Relaxed point defects in CaGa4O7 (C2/c)

Each is one defect in a periodic cell, named by the atoms that it adds and removes. Nearby atoms may have rearranged, and its site needn't be the most stable one. Unless it was free, the lattice is the bulk crystal's, which may come from another functional.

One O vacancy (Ca8Ga32O55), relaxed in HSE06:
95
Lattice="-1.4499 9.1393 5.4344 -2.8998 0 10.8688 11.6892 0 5.4874" pbc="T T T"
O 5.467 0.326 4.091
Ga 0.552 3.69 4.108
O -0.993 4.765 4.063
Ga 0.885 1.099 4.412
O 2.659 0.614 5
O 3.799 3.974 4.974
O -0.118 0.61 5.911
O 1.022 4.079 5.917
O 6.428 2.284 6.198
O -0.215 6.928 6.227
Ga 2.782 3.818 6.493
Ca 11.238 1.834 6.678
Ga 3.142 0.607 6.814
Ga 6.347 0.577 6.774
O -1.79 4.278 6.776
Ga -0.193 5.196 6.756
Ca 4.767 6.467 6.788
Ga 0.168 8.464 7.143
Ga 6.777 3.786 7.169
O 3.117 2.298 7.44
O 9.54 0.645 7.629
O 3.07 5.194 7.687
O 1.944 8.624 7.729
O 8.553 4.014 7.76
O 6.802 0.534 8.599
O 0.25 5.178 8.592
O -0.884 8.871 8.597
O 5.785 3.947 8.7
O -0.869 2.317 8.872
O 5.693 6.84 8.907
Ga 8.573 0.767 9.185
Ga 2.029 5.378 9.182
O 4.024 0.304 9.549
Ca 4.036 2.677 9.539
Ga -0.933 4.023 9.467
Ca -2.457 7.319 9.507
Ga 5.604 8.546 9.483
Ga 9.04 3.977 9.577
Ga 2.391 8.603 9.555
Ga -0.514 0.806 9.828
Ga 6.065 5.341 9.875
O 2.346 6.895 10.141
O 8.956 2.264 10.151
O 1.249 0.551 10.436
O 2.315 3.999 10.376
O 8.917 8.575 10.406
O 7.855 5.139 10.456
O -0.472 4.032 11.286
O 6.081 8.579 11.305
O -1.515 0.688 11.357
O 5.045 5.174 11.391
O 4.975 2.281 11.64
O -1.631 6.825 11.662
Ga 1.295 3.805 11.887
Ga 7.854 8.368 11.895
Ga 4.908 0.568 12.204
Ga -1.677 5.104 12.237
Ca 3.295 6.467 12.233
O 3.288 8.83 12.237
Ga 1.706 0.587 12.259
Ca 9.865 1.914 12.274
Ga 8.306 5.186 12.285
Ga -1.264 8.381 12.548
Ga 5.327 3.799 12.588
O 1.648 2.293 12.845
O 8.256 6.891 12.878
O 8.153 0.576 13.072
O 1.571 5.172 13.095
O 0.506 8.618 13.146
O 7.104 4.053 13.16
O 5.368 0.518 14.027
O -1.201 4.914 14.035
O 4.322 3.96 14.113
O -2.26 8.55 14.09
O 4.224 6.838 14.347
Ga 7.142 0.753 14.584
Ga 0.547 5.308 14.615
Ca -3.949 7.189 14.929
Ga 4.171 8.543 14.932
Ca 2.594 2.676 14.958
Ga 7.567 4.017 14.976
O 9.158 4.929 14.966
Ga 0.969 8.548 14.964
Ga 4.592 5.336 15.312
O 7.494 2.289 15.507
O 0.88 6.843 15.55
O 7.421 8.508 15.788
O 6.365 5.102 15.9
O 3.602 5.169 16.845
O 4.65 8.569 16.752
Ga 6.433 8.326 17.323
O 8.424 4.165 17.662
Ga 6.845 5.115 17.713
O 1.852 8.816 17.691
O 6.811 6.825 18.299
